Relaxed point defects in KIn3S4 (I422)

Each is one defect in a periodic cell, named by the atoms that it adds and removes. Nearby atoms may have rearranged, and its site needn't be the most stable one. Unless it was free, the lattice is the bulk crystal's, which may come from another functional.

One interstitial H atom (HIn18K6S24, charge +1), loosely relaxed in r2SCAN+rVV10:
49
Lattice="7.6907 -7.6907 0 3.8453 -3.8453 10.0414 -3.8453 -11.536 3.3471" pbc="T T T"
S 5.18 -9.041 1.619
S -1.372 -5.217 1.687
S 1.262 -2.604 1.672
S 2.53 -6.464 1.755
In 3.535 -15.504 3.255
In 0.467 -7.894 3.346
K 3.825 -3.865 3.348
In 0.004 -11.605 3.368
K -3.829 -11.548 3.365
K 3.851 -11.517 3.357
In 7.887 -7.948 3.366
In 4.041 -7.693 3.355
In -0.014 -3.981 3.353
H 6 -14.915 4.584
S 2.467 -16.79 5.044
S 4.964 -14.095 4.989
S 1.364 -12.893 5.001
S 6.426 -10.259 5.015
S 2.623 -8.959 5.024
S 5.234 -6.331 5.034
S 1.317 -5.206 5.04
S -1.255 -10.266 5.058
In 0.108 -11.571 6.693
In 7.74 -11.545 6.713
K 0.026 -7.704 6.738
K 7.696 -7.7 6.705
In 3.847 -7.51 6.705
In 3.735 -15.574 6.763
In 3.891 -11.264 6.764
S 5.194 -16.683 8.403
S 2.546 -14.087 8.364
S -1.266 -12.837 8.365
S 6.357 -12.815 8.368
S 1.367 -10.203 8.356
S 8.999 -10.196 8.389
S 5.082 -8.953 8.367
S 2.482 -6.312 8.388
In 7.699 -19.128 10.032
In 7.691 -11.526 10.043
In 3.664 -7.703 10.049
In 7.342 -7.658 10.042
In 3.821 -15.389 10.055
In 7.589 -15.266 10.066
In 0.006 -15.154 10.057
K 3.803 -11.558 10.087
S 6.322 -17.851 11.672
S 2.508 -16.695 11.725
S 1.222 -12.825 11.716
S 5.147 -14.074 11.752

One interstitial H atom (HIn18K6S24, charge -1), loosely relaxed in r2SCAN+rVV10:
49
Lattice="7.6907 -7.6907 0 3.8453 -3.8453 10.0414 -3.8453 -11.536 3.3471" pbc="T T T"
K 7.664 -7.707 0.016
S 5.172 -9.021 1.645
S -1.316 -5.089 1.603
S 2.645 -6.33 1.695
S 1.302 -2.473 1.7
H -1.626 -7.569 3.212
In 4.332 -15.39 3.285
In -0.061 -11.504 3.326
K 3.787 -11.495 3.335
In 7.598 -11.442 3.317
In 0.446 -7.653 3.337
In 3.956 -7.687 3.343
In 0.443 -15.464 3.385
K 3.772 -3.805 3.372
S 2.693 -16.598 4.858
S 1.261 -12.785 5.014
S -1.319 -10.123 4.988
S 6.321 -10.13 5.015
S 2.547 -8.972 4.986
S 5.186 -6.378 5.039
S 1.167 -5.117 4.977
S 5.018 -13.678 5.339
In 3.861 -19.114 6.72
In 3.794 -15.292 6.678
K 7.586 -15.286 6.707
In 3.734 -11.65 6.712
In -0.073 -11.463 6.662
In 7.505 -11.534 6.68
In 3.879 -7.746 6.701
In 3.641 -3.926 6.721
S -1.496 -12.792 8.226
S 2.418 -14.059 8.334
S 8.96 -10.269 8.318
S 2.541 -6.418 8.348
S 5.058 -16.657 8.357
S 6.299 -12.823 8.424
S 1.156 -10.195 8.414
S 5.206 -8.985 8.383
In 7.571 -19.383 9.979
In 3.716 -15.325 10.028
In 7.68 -11.581 10.036
K 3.704 -11.5 10.048
In 3.937 -7.643 10.032
K 3.826 -19.18 10.105
In 7.691 -15.652 10.063
S 1.107 -13.254 11.356
S 2.519 -16.702 11.717
S 5.099 -14.051 11.69
S 6.523 -17.996 11.778

One interstitial H atom (HIn18K6S24, atomic moments summing to 0.6 μB), loosely relaxed in r2SCAN+rVV10:
49
Lattice="7.6907 -7.6907 0 3.8453 -3.8453 10.0414 -3.8453 -11.536 3.3471" pbc="T T T"
K 7.63 -7.706 0.017
S 5.159 -9.038 1.586
S -1.336 -5.095 1.587
S 2.552 -6.423 1.749
S 1.279 -2.478 1.684
In 4.43 -15.392 3.334
K 3.755 -11.478 3.332
In 7.567 -11.429 3.294
H -1.2 -7.668 3.274
In 4.088 -7.693 3.326
In 0.657 -7.59 3.329
K 3.742 -3.826 3.336
In 0.578 -15.391 3.36
In -0.111 -11.497 3.355
S 2.692 -16.632 4.874
S 2.47 -8.903 4.896
S 1.146 -5.168 4.922
S 1.257 -12.789 5.006
S 6.283 -10.157 5.002
S -1.367 -10.169 5.059
S 5.148 -6.335 5.057
S 5.039 -13.787 5.256
In 3.962 -19.106 6.716
In 3.749 -15.322 6.695
K 7.546 -15.325 6.709
In 3.715 -11.658 6.701
In 7.498 -11.555 6.653
In -0.067 -11.519 6.692
In 3.79 -7.677 6.682
In 3.647 -3.876 6.719
K 7.606 -7.647 6.762
S 2.402 -14.032 8.335
S -1.485 -12.83 8.284
S 8.924 -10.298 8.309
S 5.105 -9.006 8.305
S 5.047 -16.637 8.386
S 6.232 -12.835 8.369
S 1.169 -10.221 8.422
S 2.487 -6.383 8.357
In 7.552 -19.353 10.02
In 3.725 -15.279 10.044
In 7.617 -11.616 10.002
K 3.676 -11.487 10.049
In 3.924 -7.643 10
In 7.744 -15.649 10.056
S 1.159 -13.159 11.451
S 2.495 -16.662 11.706
S 6.565 -17.972 11.833
S 5.032 -13.962 11.765
